Relaxed structures from a DFT study of Si in place of Ga at the 180° domain wall on (21-30) in wurtzite GaN

They can include metastable forms and reference structures, such as a clean host or a free molecule. Learned potentials proposed many of the starting structures, and made any amorphous part.

The defect with the wall at one place (Ga107N108Si, charge +1), relaxed in r2SCAN+rVV10:
216
Lattice="10.3488 0 0 0 8.4054 0 -0.0001 2.9988 28.1843" pbc="T T T"
N 2.776 0.243 0.385
N 7.951 0.241 0.382
Ga 4.751 0.26 0.4
Ga 9.927 0.26 0.394
N 0.187 2.032 0.736
Ga 2.164 2.013 0.746
N 5.363 2.031 0.739
Ga 7.34 2.011 0.745
N 2.771 5.656 1.437
N 7.946 5.655 1.435
Ga 4.751 5.661 1.454
Ga 9.926 5.661 1.451
Ga 2.143 7.443 1.749
Ga 7.318 7.442 1.748
N 0.203 7.452 1.753
N 5.379 7.452 1.757
N 2.787 2.65 2.453
Ga 4.729 2.649 2.452
N 7.961 2.649 2.452
Ga 9.904 2.648 2.45
N 0.2 4.442 2.8
Ga 2.144 4.447 2.795
N 5.375 4.442 2.801
Ga 7.319 4.446 2.794
N 7.957 8.05 3.486
N 2.782 8.05 3.487
Ga 4.73 8.055 3.497
Ga 9.904 8.055 3.496
N 0.196 1.448 3.839
Ga 2.144 1.443 3.841
N 5.37 1.448 3.84
Ga 7.319 1.443 3.841
N 2.783 5.046 4.531
Ga 4.731 5.046 4.537
N 7.957 5.045 4.53
Ga 9.905 5.046 4.537
N 0.196 6.848 4.877
Ga 2.146 6.848 4.875
N 5.371 6.848 4.877
Ga 7.321 6.848 4.875
N 2.783 2.045 5.575
Ga 4.734 2.045 5.576
N 7.958 2.045 5.575
Ga 9.908 2.045 5.577
N 0.196 3.848 5.922
Ga 2.143 3.847 5.914
N 5.37 3.848 5.921
Ga 7.318 3.847 5.913
N 2.783 7.445 6.612
Ga 4.732 7.45 6.609
N 7.957 7.445 6.612
Ga 9.906 7.45 6.611
N 0.195 0.843 6.966
Ga 2.143 0.839 6.954
N 5.369 0.843 6.964
Ga 7.317 0.839 6.953
Ga 4.731 4.447 7.657
Ga 9.905 4.447 7.658
N 2.787 4.452 7.651
N 7.962 4.451 7.65
N 0.199 6.244 8.003
Ga 2.142 6.245 8.001
N 5.374 6.244 7.999
Ga 7.316 6.244 8.001
N 2.79 1.442 8.695
N 7.965 1.441 8.694
Ga 4.73 1.452 8.701
Ga 9.904 1.452 8.703
N 0.182 3.239 9.019
Ga 2.162 3.233 8.999
N 5.358 3.238 9.015
Ga 7.338 3.232 8.997
N 2.774 6.862 9.714
Ga 4.751 6.881 9.706
N 7.95 6.86 9.715
Ga 9.926 6.88 9.711
Ga 2.163 8.634 10.051
Ga 7.339 8.633 10.05
N 0.187 8.652 10.07
N 5.364 8.651 10.065
N 7.404 3.843 10.85
Ga 5.428 3.862 10.848
N 2.228 3.845 10.851
Ga 0.254 3.862 10.854
Ga 2.84 5.615 11.196
N 4.817 5.633 11.203
Ga 8.014 5.613 11.198
N 9.991 5.633 11.216
Ga 0.256 9.263 11.906
N 2.235 9.257 11.901
Ga 5.43 9.262 11.902
N 7.411 9.255 11.9
Ga 2.865 2.637 12.198
N 4.804 2.647 12.22
Ga 8.039 2.636 12.198
N 9.979 2.649 12.23
Ga 0.279 6.251 12.915
N 2.221 6.251 12.92
Ga 5.455 6.251 12.901
N 7.398 6.25 12.922
Ga 2.866 8.049 13.244
Ga 8.04 8.049 13.246
N 4.809 8.044 13.265
N 9.984 8.048 13.275
Ga 5.456 3.249 13.944
N 2.23 3.247 13.952
N 7.403 3.245 13.95
Ga 0.285 3.251 13.953
Ga 2.871 5.043 14.288
N 4.818 5.048 14.303
Ga 8.039 5.041 14.293
N 9.99 5.045 14.333
N 2.23 8.648 14.996
Ga 5.458 8.649 14.986
N 7.406 8.649 14.997
Ga 0.283 8.658 14.994
Ga 2.871 2.044 15.323
N 4.82 2.046 15.339
Ga 8.039 2.047 15.326
N 9.992 2.063 15.362
N 2.229 5.648 16.035
Ga 5.454 5.641 16.028
N 7.415 5.637 16.044
Ga 0.29 5.658 16.038
Ga 2.878 7.45 16.365
N 4.825 7.444 16.378
Ga 8.038 7.447 16.368
N 9.988 7.445 16.381
Ga 0.291 2.63 17.088
N 2.23 2.64 17.074
Ga 5.456 2.646 17.065
N 7.418 2.653 17.075
Ga 2.848 4.44 17.401
N 4.792 4.445 17.425
Ga 8.039 4.449 17.428
N 10.044 4.486 17.563
Ga 0.293 8.025 18.094
N 2.232 8.044 18.107
Ga 5.456 8.039 18.108
N 7.416 8.037 18.117
Ga 2.882 9.844 18.451
N 4.829 9.843 18.453
Ga 8.037 9.843 18.453
N 9.99 9.818 18.461
Si 0.283 5.041 19.144
N 2.068 5.045 19.144
Ga 5.443 5.043 19.144
N 7.387 5.045 19.144
N 10.044 6.691 19.461
N 4.793 6.834 19.489
Ga 8.04 6.826 19.488
Ga 2.85 6.853 19.494
Ga 0.296 10.449 20.165
N 2.233 10.449 20.179
Ga 5.456 10.455 20.186
N 7.417 10.463 20.183
N 10.044 3.939 20.409
Ga 2.849 3.841 20.535
N 4.792 3.85 20.52
Ga 8.041 3.858 20.516
Ga 0.291 7.437 21.227
N 2.229 7.447 21.22
Ga 5.456 7.445 21.221
N 7.418 7.445 21.206
N 9.994 9.249 21.535
Ga 2.877 9.249 21.575
N 4.825 9.247 21.562
Ga 8.039 9.25 21.57
N 7.414 4.445 22.242
Ga 5.454 4.445 22.26
Ga 0.291 4.467 22.255
N 2.229 4.45 22.254
Ga 2.877 6.249 22.618
N 4.824 6.246 22.603
Ga 8.037 6.249 22.615
N 9.988 6.253 22.598
Ga 0.282 9.844 23.298
N 2.231 9.848 23.295
Ga 5.454 9.847 23.311
N 7.406 9.846 23.295
Ga 2.872 3.243 23.648
N 4.819 3.247 23.637
Ga 8.04 3.243 23.642
N 9.991 3.248 23.602
N 2.229 6.845 24.336
Ga 5.454 6.849 24.349
N 7.402 6.844 24.335
Ga 0.281 6.851 24.346
Ga 2.869 8.644 24.691
N 4.816 8.647 24.686
Ga 8.042 8.643 24.689
N 9.99 8.65 24.676
Ga 0.277 3.845 25.374
N 2.22 3.849 25.366
Ga 5.453 3.845 25.389
N 7.398 3.849 25.364
Ga 2.867 5.642 25.737
N 4.809 5.641 25.721
Ga 8.041 5.641 25.735
N 9.984 5.64 25.713
N 2.216 9.246 26.415
N 7.391 9.245 26.414
Ga 0.277 9.257 26.433
Ga 5.451 9.256 26.438
Ga 2.841 11.037 26.732
N 4.822 11.042 26.734
Ga 8.015 11.036 26.729
N 9.995 11.044 26.722
Ga 0.254 6.278 27.438
N 2.23 6.26 27.434
Ga 5.428 6.279 27.442
N 7.405 6.259 27.433
Ga 2.841 8.032 27.787
N 4.816 8.049 27.787
Ga 8.014 8.031 27.785
N 9.99 8.049 27.781

The defect with the wall at one place (Ga107N108Si, charge +1), relaxed in r2SCAN+rVV10:
216
Lattice="10.3488 0 0 0 8.4054 0 -0.0001 2.9988 28.1843" pbc="T T T"
N 2.784 0.242 0.399
N 7.96 0.244 0.4
Ga 4.761 0.261 0.398
Ga 9.934 0.262 0.404
Ga 2.174 2.012 0.747
Ga 7.348 2.014 0.746
N 0.197 2.033 0.765
N 5.371 2.032 0.752
N 2.777 5.655 1.45
Ga 4.758 5.661 1.451
N 7.953 5.656 1.45
Ga 9.932 5.662 1.455
Ga 2.149 7.441 1.748
Ga 7.323 7.442 1.747
N 0.209 7.453 1.779
N 5.384 7.452 1.77
N 2.789 2.649 2.471
N 7.967 2.65 2.469
Ga 4.733 2.65 2.45
Ga 9.909 2.651 2.465
N 0.204 4.448 2.825
Ga 2.148 4.448 2.795
N 5.379 4.443 2.814
Ga 7.322 4.448 2.794
N 2.785 8.05 3.5
Ga 4.732 8.054 3.494
N 7.958 8.051 3.501
Ga 9.903 8.056 3.502
Ga 2.149 1.44 3.843
Ga 7.318 1.443 3.838
N 0.198 1.444 3.882
N 5.37 1.448 3.853
N 2.782 5.048 4.546
Ga 4.73 5.049 4.535
N 7.958 5.048 4.545
Ga 9.905 5.057 4.543
Ga 7.317 6.849 4.873
N 0.196 6.868 4.912
Ga 2.149 6.852 4.875
N 5.368 6.851 4.889
N 2.773 2.037 5.593
Ga 4.734 2.041 5.577
N 7.959 2.047 5.584
Ga 9.898 2.057 5.589
N 0.2 3.845 5.93
Ga 2.15 3.847 5.918
N 5.363 3.844 5.928
Ga 7.31 3.849 5.914
N 7.958 7.445 6.623
Ga 9.898 7.435 6.638
N 2.77 7.457 6.625
Ga 4.732 7.45 6.614
Ga 2.149 0.848 6.978
N 5.396 0.844 6.974
Ga 7.34 0.84 6.952
N 0.145 0.885 7.113
Ga 9.895 4.424 7.643
N 2.772 4.436 7.667
Ga 4.732 4.438 7.657
N 7.956 4.444 7.656
N 0.197 6.217 8.01
Ga 2.15 6.242 8.002
N 5.359 6.243 8.002
Ga 7.306 6.244 8
N 2.801 1.445 8.693
Ga 4.746 1.443 8.693
N 8.118 1.445 8.694
Si 9.904 1.44 8.694
N 0.144 3.09 9.01
Ga 2.148 3.225 9.037
N 5.395 3.233 9.039
Ga 7.339 3.253 9.044
N 7.955 6.848 9.729
Ga 9.892 6.848 9.714
N 2.771 6.862 9.732
Ga 4.732 6.854 9.735
N 0.144 8.744 9.957
Ga 7.339 8.646 10.086
Ga 2.149 8.662 10.066
N 5.395 8.655 10.069
N 2.77 3.844 10.756
Ga 4.732 3.844 10.771
N 7.959 3.847 10.77
Ga 9.898 3.836 10.775
N 0.194 5.649 11.085
Ga 2.148 5.65 11.119
N 5.363 5.646 11.112
Ga 7.311 5.648 11.124
N 2.773 9.249 11.791
Ga 4.734 9.25 11.81
N 7.959 9.255 11.804
Ga 9.898 9.271 11.803
N 0.2 2.652 12.148
Ga 2.15 2.648 12.164
N 5.364 2.646 12.153
Ga 7.311 2.648 12.167
N 2.782 6.245 12.844
N 7.957 6.247 12.845
Ga 9.905 6.243 12.848
Ga 4.733 6.246 12.86
Ga 2.147 8.047 13.191
Ga 7.316 8.048 13.197
N 0.196 8.053 13.152
N 5.368 8.051 13.187
N 2.785 3.243 13.884
Ga 4.733 3.248 13.898
N 7.959 3.244 13.885
Ga 9.906 3.251 13.896
N 0.197 5.049 14.226
Ga 2.145 5.042 14.239
N 5.372 5.046 14.235
Ga 7.318 5.043 14.24
Ga 4.735 8.65 14.938
Ga 9.91 8.649 14.924
N 2.79 8.654 14.913
N 7.968 8.654 14.916
N 0.204 2.04 15.262
Ga 2.147 2.041 15.284
N 5.378 2.04 15.27
Ga 7.321 2.041 15.286
N 2.797 5.644 15.963
N 7.972 5.646 15.964
Ga 4.737 5.655 15.987
Ga 9.91 5.656 15.982
N 0.193 7.444 16.271
Ga 2.173 7.435 16.278
N 5.366 7.442 16.284
Ga 7.346 7.437 16.281
N 2.783 2.658 16.983
Ga 4.76 2.678 16.991
N 7.958 2.66 16.984
Ga 9.934 2.677 16.987
N 0.198 4.448 17.331
Ga 2.173 4.43 17.334
N 5.372 4.448 17.336
Ga 7.347 4.431 17.336
N 2.237 8.045 18.115
N 7.412 8.047 18.118
Ga 0.261 8.064 18.127
Ga 5.437 8.064 18.133
Ga 2.848 9.815 18.479
N 4.825 9.835 18.473
Ga 8.024 9.816 18.479
N 10.001 9.835 18.47
Ga 0.262 5.059 19.184
N 2.242 5.053 19.169
Ga 5.437 5.059 19.187
N 7.417 5.054 19.171
Ga 2.87 6.84 19.482
N 4.81 6.85 19.49
Ga 8.045 6.841 19.483
N 9.985 6.85 19.486
Ga 0.284 10.452 20.184
N 2.227 10.452 20.186
Ga 5.459 10.452 20.185
N 7.401 10.453 20.186
Ga 2.869 3.844 20.527
N 4.813 3.84 20.535
Ga 8.044 3.845 20.528
N 9.988 3.84 20.534
N 2.231 7.448 21.22
N 7.406 7.449 21.221
Ga 0.284 7.453 21.229
Ga 5.458 7.453 21.231
Ga 2.869 9.246 21.575
Ga 8.044 9.247 21.575
N 4.818 9.252 21.573
N 9.993 9.252 21.573
Ga 0.283 4.444 22.271
N 2.231 4.443 22.264
Ga 5.457 4.444 22.271
N 7.405 4.444 22.265
Ga 2.867 6.246 22.608
N 4.818 6.246 22.61
Ga 8.042 6.246 22.608
N 9.992 6.247 22.61
Ga 0.28 9.849 23.31
N 2.231 9.848 23.308
Ga 5.455 9.849 23.31
N 7.405 9.849 23.309
Ga 2.87 3.245 23.647
Ga 8.045 3.245 23.648
N 4.818 3.246 23.655
N 9.993 3.246 23.655
Ga 0.282 6.848 24.345
N 2.231 6.843 24.346
Ga 5.457 6.848 24.343
N 7.406 6.843 24.346
Ga 2.872 8.642 24.687
N 4.819 8.646 24.698
Ga 8.046 8.642 24.688
N 9.994 8.646 24.699
Ga 0.283 3.845 25.392
N 2.226 3.849 25.384
Ga 5.458 3.845 25.39
N 7.401 3.85 25.385
Ga 2.872 5.642 25.734
N 4.814 5.642 25.733
Ga 8.047 5.643 25.734
N 9.989 5.642 25.737
N 2.223 9.245 26.428
N 7.398 9.246 26.429
Ga 0.284 9.255 26.437
Ga 5.459 9.255 26.435
Ga 2.85 11.035 26.731
N 4.83 11.041 26.749
Ga 8.026 11.037 26.733
N 10.006 11.042 26.753
Ga 0.262 6.279 27.445
N 2.238 6.258 27.449
Ga 5.437 6.279 27.44
N 7.414 6.261 27.448
Ga 2.849 8.031 27.784
N 4.825 8.049 27.799
Ga 8.025 8.032 27.785
N 10.001 8.05 27.803

The defect with the wall at one place (Ga107N108Si, charge +1), relaxed in r2SCAN+rVV10:
216
Lattice="10.3488 0 0 0 8.4054 0 -0.0001 2.9988 28.1843" pbc="T T T"
N 2.779 0.242 0.391
N 7.953 0.242 0.39
Ga 4.754 0.26 0.397
Ga 9.929 0.259 0.398
N 0.191 2.031 0.744
Ga 2.167 2.012 0.743
N 5.365 2.031 0.743
Ga 7.342 2.012 0.743
N 2.773 5.655 1.442
N 7.948 5.655 1.442
Ga 4.753 5.661 1.451
Ga 9.928 5.66 1.452
Ga 2.145 7.442 1.748
Ga 7.32 7.442 1.747
N 0.206 7.452 1.764
N 5.38 7.452 1.762
Ga 4.731 2.649 2.449
N 2.788 2.649 2.458
N 7.963 2.649 2.458
Ga 9.905 2.649 2.45
N 0.202 4.442 2.81
Ga 2.146 4.447 2.793
N 5.377 4.442 2.807
Ga 7.321 4.447 2.792
N 2.783 8.051 3.493
Ga 4.731 8.055 3.494
N 7.958 8.05 3.492
Ga 9.905 8.055 3.496
N 0.197 1.449 3.848
Ga 2.145 1.444 3.84
N 5.371 1.448 3.845
Ga 7.32 1.444 3.838
N 2.783 5.045 4.538
Ga 4.732 5.046 4.535
N 7.959 5.045 4.537
Ga 9.906 5.046 4.54
N 0.197 6.848 4.885
Ga 2.147 6.848 4.873
N 5.371 6.848 4.881
Ga 7.322 6.847 4.871
N 2.783 2.046 5.581
Ga 4.734 2.046 5.574
N 7.958 2.046 5.579
Ga 9.908 2.046 5.578
N 0.195 3.849 5.938
Ga 2.144 3.848 5.914
N 5.37 3.848 5.928
Ga 7.318 3.847 5.912
N 2.783 7.445 6.617
N 7.958 7.445 6.616
Ga 4.732 7.45 6.606
Ga 9.906 7.45 6.61
Ga 7.315 0.838 6.948
N 0.196 0.844 6.976
Ga 2.144 0.839 6.952
N 5.368 0.843 6.969
Ga 4.731 4.447 7.657
Ga 9.904 4.449 7.669
N 2.785 4.451 7.66
N 7.963 4.451 7.657
N 0.2 6.249 8.012
Ga 2.143 6.247 8
N 5.374 6.245 8.001
Ga 7.315 6.245 7.996
N 2.789 1.443 8.702
N 7.965 1.44 8.693
Ga 4.731 1.452 8.7
Ga 9.901 1.451 8.702
N 0.175 3.236 9.047
Ga 2.16 3.231 8.998
N 5.361 3.238 9.021
Ga 7.338 3.228 8.994
N 2.777 6.866 9.719
Ga 4.757 6.885 9.703
N 7.948 6.861 9.716
Ga 9.922 6.89 9.71
Ga 7.34 8.635 10.046
Ga 2.161 8.635 10.052
N 0.178 8.667 10.092
N 5.368 8.654 10.071
N 2.229 3.846 10.856
N 7.422 3.829 10.855
Ga 0.266 3.87 10.868
Ga 5.431 3.855 10.851
Ga 2.856 5.615 11.191
N 4.83 5.629 11.197
Ga 8.01 5.611 11.19
N 9.987 5.629 11.204
Ga 0.266 9.25 11.932
N 2.234 9.252 11.907
Ga 5.436 9.264 11.904
N 7.433 9.263 11.897
Ga 2.848 2.632 12.192
N 4.783 2.646 12.225
Ga 8.042 2.64 12.218
N 10.036 2.688 12.37
Ga 0.294 6.229 12.888
N 2.226 6.248 12.909
Ga 5.457 6.241 12.902
N 7.409 6.239 12.919
Ga 2.882 8.043 13.248
Ga 8.037 8.041 13.247
N 4.823 8.038 13.257
N 9.983 8.011 13.268
N 2.069 3.246 13.945
Ga 5.445 3.248 13.947
N 7.388 3.245 13.94
Si 0.286 3.245 13.951
N 10.045 4.893 14.262
N 4.791 5.036 14.288
Ga 8.042 5.024 14.288
Ga 2.849 5.05 14.295
N 2.233 8.647 14.981
Ga 0.297 8.65 14.971
Ga 5.459 8.653 14.989
N 7.417 8.661 14.982
N 10.044 2.139 15.21
Ga 2.848 2.039 15.335
N 4.793 2.05 15.318
Ga 8.037 2.057 15.313
Ga 0.292 5.637 16.027
N 2.23 5.647 16.021
Ga 5.457 5.644 16.02
N 7.418 5.644 16.005
N 9.994 7.448 16.336
Ga 2.878 7.449 16.375
N 4.826 7.446 16.363
Ga 8.04 7.45 16.369
N 7.416 2.644 17.042
N 2.231 2.649 17.056
Ga 5.455 2.645 17.06
Ga 0.292 2.667 17.057
Ga 2.878 4.449 17.418
N 4.825 4.446 17.402
Ga 8.038 4.449 17.414
N 9.989 4.453 17.398
Ga 0.286 8.043 18.096
N 2.233 8.047 18.095
Ga 5.458 8.046 18.108
N 7.408 8.045 18.093
N 4.821 9.85 18.438
Ga 8.04 9.847 18.446
N 9.993 9.852 18.404
Ga 2.872 9.847 18.453
Ga 0.283 5.049 19.148
N 2.231 5.046 19.136
Ga 5.456 5.047 19.149
N 7.405 5.046 19.134
Ga 2.869 6.848 19.495
N 4.818 6.847 19.484
Ga 8.042 6.847 19.493
N 9.992 6.851 19.475
Ga 0.279 10.449 20.171
N 2.228 10.448 20.172
Ga 5.455 10.449 20.185
N 7.406 10.448 20.169
Ga 2.868 3.844 20.532
N 4.816 3.844 20.522
Ga 8.041 3.844 20.53
N 9.991 3.843 20.515
Ga 0.28 7.448 21.223
N 2.228 7.447 21.217
Ga 5.453 7.448 21.228
N 7.403 7.447 21.216
Ga 2.865 9.248 21.572
N 4.815 9.249 21.563
Ga 8.04 9.248 21.57
N 9.99 9.251 21.552
Ga 0.278 4.443 22.262
N 2.227 4.444 22.255
Ga 5.452 4.444 22.266
N 7.402 4.444 22.254
Ga 2.865 6.245 22.612
N 4.814 6.245 22.604
Ga 8.04 6.245 22.611
N 9.989 6.245 22.599
Ga 0.276 9.849 23.302
N 2.226 9.848 23.298
Ga 5.45 9.848 23.308
N 7.401 9.848 23.297
Ga 2.866 3.244 23.647
N 4.814 3.245 23.645
Ga 8.041 3.244 23.646
N 9.988 3.245 23.642
Ga 0.278 6.847 24.341
N 2.226 6.843 24.338
Ga 5.452 6.848 24.344
N 7.401 6.843 24.338
Ga 2.866 8.642 24.686
N 4.814 8.646 24.688
Ga 8.041 8.642 24.685
N 9.988 8.646 24.684
Ga 0.277 3.844 25.387
N 2.221 3.849 25.375
Ga 5.452 3.845 25.389
N 7.395 3.849 25.374
Ga 2.866 5.642 25.734
N 4.809 5.641 25.725
Ga 8.041 5.642 25.733
N 9.983 5.641 25.723
N 2.217 9.245 26.419
N 7.392 9.245 26.418
Ga 0.277 9.254 26.432
Ga 5.452 9.255 26.434
Ga 2.843 11.036 26.731
N 4.823 11.041 26.74
Ga 8.018 11.036 26.73
N 9.998 11.041 26.739
Ga 0.256 6.278 27.438
N 2.232 6.26 27.439
Ga 5.43 6.279 27.439
N 7.407 6.26 27.439
Ga 2.843 8.032 27.784
N 4.818 8.049 27.791
Ga 8.018 8.031 27.784
N 9.993 8.049 27.791

The defect with the wall at one place (Ga107N108Si, charge +1), relaxed in r2SCAN+rVV10:
216
Lattice="10.3488 0 0 0 8.4054 0 -0.0001 2.9988 28.1843" pbc="T T T"
N 2.78 0.242 0.391
N 7.955 0.242 0.391
Ga 4.756 0.259 0.398
Ga 9.931 0.259 0.398
N 0.192 2.031 0.743
Ga 2.169 2.013 0.743
N 5.367 2.031 0.743
Ga 7.344 2.013 0.743
N 2.776 5.655 1.443
N 7.951 5.655 1.443
Ga 4.756 5.66 1.452
Ga 9.93 5.66 1.452
Ga 2.147 7.442 1.748
Ga 7.322 7.441 1.748
N 0.208 7.451 1.764
N 5.382 7.451 1.763
Ga 4.733 2.649 2.448
Ga 9.908 2.649 2.45
N 2.791 2.65 2.458
N 7.966 2.65 2.458
N 0.204 4.442 2.811
Ga 2.149 4.447 2.795
N 5.379 4.442 2.809
Ga 7.323 4.447 2.796
N 7.961 8.05 3.494
N 2.787 8.05 3.494
Ga 4.734 8.054 3.496
Ga 9.908 8.054 3.497
N 0.2 1.449 3.846
Ga 2.148 1.444 3.838
N 5.374 1.448 3.844
Ga 7.323 1.444 3.838
N 2.787 5.046 4.54
Ga 4.735 5.046 4.537
N 7.962 5.044 4.541
Ga 9.909 5.047 4.541
N 0.2 6.849 4.887
Ga 2.151 6.849 4.874
N 5.375 6.848 4.884
Ga 7.325 6.848 4.874
N 2.787 2.047 5.578
Ga 4.737 2.045 5.571
N 7.962 2.045 5.578
Ga 9.911 2.046 5.574
N 0.2 3.847 5.939
Ga 2.15 3.847 5.919
N 5.375 3.845 5.93
Ga 7.324 3.845 5.921
N 2.787 7.449 6.62
Ga 4.737 7.448 6.613
N 7.961 7.446 6.621
Ga 9.912 7.449 6.615
Ga 7.32 0.843 6.949
N 0.2 0.847 6.972
Ga 2.148 0.845 6.952
N 5.373 0.845 6.966
N 2.787 4.445 7.664
Ga 4.737 4.447 7.653
N 7.962 4.441 7.668
Ga 9.91 4.45 7.663
Ga 2.147 6.245 7.992
N 5.372 6.246 8.01
Ga 7.319 6.241 7.992
N 0.199 6.252 8.018
Ga 4.736 1.442 8.695
N 7.964 1.446 8.693
Ga 9.905 1.446 8.696
N 2.791 1.45 8.698
Ga 2.146 3.242 9.038
Ga 7.323 3.237 9.045
N 0.203 3.237 9.069
N 5.38 3.239 9.052
N 7.968 6.841 9.741
N 2.795 6.854 9.739
Ga 4.737 6.854 9.742
Ga 9.903 6.864 9.744
Ga 2.16 8.642 10.039
Ga 7.34 8.633 10.034
N 5.364 8.641 10.061
N 0.173 8.659 10.081
Ga 4.744 3.876 10.748
N 7.979 3.843 10.771
N 2.767 3.864 10.759
Ga 9.94 3.886 10.766
Ga 2.17 5.64 11.084
N 5.373 5.64 11.106
Ga 7.347 5.622 11.091
N 0.193 5.652 11.107
N 2.221 9.246 11.898
Ga 0.258 9.256 11.917
Ga 5.429 9.265 11.889
N 7.421 9.253 11.888
Ga 2.814 2.612 12.228
N 4.785 2.624 12.25
Ga 8.007 2.614 12.25
N 10.041 2.673 12.38
Ga 0.265 6.238 12.937
Ga 5.432 6.248 12.943
N 7.426 6.24 12.941
N 2.234 6.255 12.937
Ga 2.878 8.038 13.24
Ga 8.032 8.034 13.241
N 4.816 8.043 13.253
N 9.974 8.022 13.264
Si 0.279 3.241 13.94
Ga 5.439 3.245 13.941
N 7.377 3.248 13.945
N 2.06 3.251 13.947
N 10.035 4.888 14.262
N 4.783 5.028 14.292
Ga 8.039 5.025 14.283
Ga 2.845 5.053 14.29
Ga 0.294 8.657 14.969
N 2.23 8.652 14.977
Ga 5.455 8.658 14.987
N 7.413 8.664 14.978
N 10.04 2.143 15.211
Ga 2.848 2.039 15.339
N 4.79 2.051 15.322
Ga 8.035 2.056 15.317
Ga 0.29 5.637 16.031
N 2.227 5.645 16.021
Ga 5.456 5.643 16.023
N 7.416 5.642 16.006
N 9.992 7.449 16.331
Ga 2.873 7.449 16.37
N 4.822 7.446 16.358
Ga 8.036 7.45 16.364
N 7.414 2.645 17.043
Ga 5.453 2.645 17.061
Ga 0.289 2.668 17.055
N 2.228 2.651 17.056
Ga 2.875 4.45 17.418
N 4.823 4.446 17.403
Ga 8.036 4.45 17.414
N 9.986 4.453 17.399
Ga 0.283 8.044 18.093
N 2.23 8.047 18.091
Ga 5.455 8.046 18.105
N 7.406 8.045 18.09
N 4.819 9.849 18.438
Ga 8.038 9.847 18.445
N 9.991 9.852 18.402
Ga 2.87 9.847 18.452
Ga 0.281 5.05 19.148
N 2.229 5.047 19.136
Ga 5.454 5.047 19.149
N 7.403 5.046 19.135
Ga 2.868 6.849 19.493
N 4.816 6.848 19.482
Ga 8.04 6.848 19.491
N 9.99 6.851 19.473
Ga 0.278 10.448 20.17
N 2.226 10.448 20.171
Ga 5.454 10.449 20.185
N 7.405 10.448 20.169
Ga 2.866 3.844 20.532
N 4.815 3.844 20.522
Ga 8.04 3.844 20.53
N 9.989 3.843 20.514
Ga 0.279 7.449 21.221
N 2.227 7.448 21.215
Ga 5.452 7.448 21.226
N 7.402 7.447 21.214
Ga 2.865 9.249 21.571
N 4.814 9.249 21.563
Ga 8.039 9.248 21.569
N 9.989 9.251 21.552
Ga 0.278 4.443 22.262
N 2.226 4.444 22.255
Ga 5.452 4.444 22.265
N 7.401 4.444 22.254
Ga 2.865 6.246 22.61
N 4.814 6.246 22.603
Ga 8.039 6.245 22.61
N 9.988 6.246 22.598
Ga 0.275 9.849 23.302
N 2.226 9.848 23.298
Ga 5.45 9.848 23.308
N 7.401 9.848 23.297
Ga 2.866 3.244 23.646
N 4.814 3.245 23.645
Ga 8.04 3.244 23.646
N 9.988 3.246 23.641
Ga 0.278 6.847 24.34
N 2.226 6.843 24.337
Ga 5.452 6.848 24.343
N 7.401 6.843 24.337
Ga 2.866 8.642 24.686
N 4.814 8.646 24.688
Ga 8.041 8.642 24.685
N 9.989 8.647 24.684
Ga 0.278 3.844 25.387
N 2.221 3.849 25.375
Ga 5.452 3.844 25.388
N 7.396 3.849 25.374
Ga 2.867 5.642 25.733
N 4.809 5.641 25.724
Ga 8.042 5.642 25.733
N 9.984 5.642 25.722
N 2.218 9.245 26.419
N 7.393 9.245 26.419
Ga 0.278 9.254 26.432
Ga 5.453 9.254 26.434
Ga 2.844 11.036 26.731
N 4.824 11.041 26.74
Ga 8.019 11.036 26.73
N 9.999 11.041 26.739
Ga 0.257 6.279 27.438
N 2.233 6.26 27.439
Ga 5.431 6.278 27.439
N 7.408 6.26 27.438
Ga 2.844 8.032 27.784
N 4.82 8.049 27.792
Ga 8.019 8.031 27.784
N 9.995 8.049 27.791
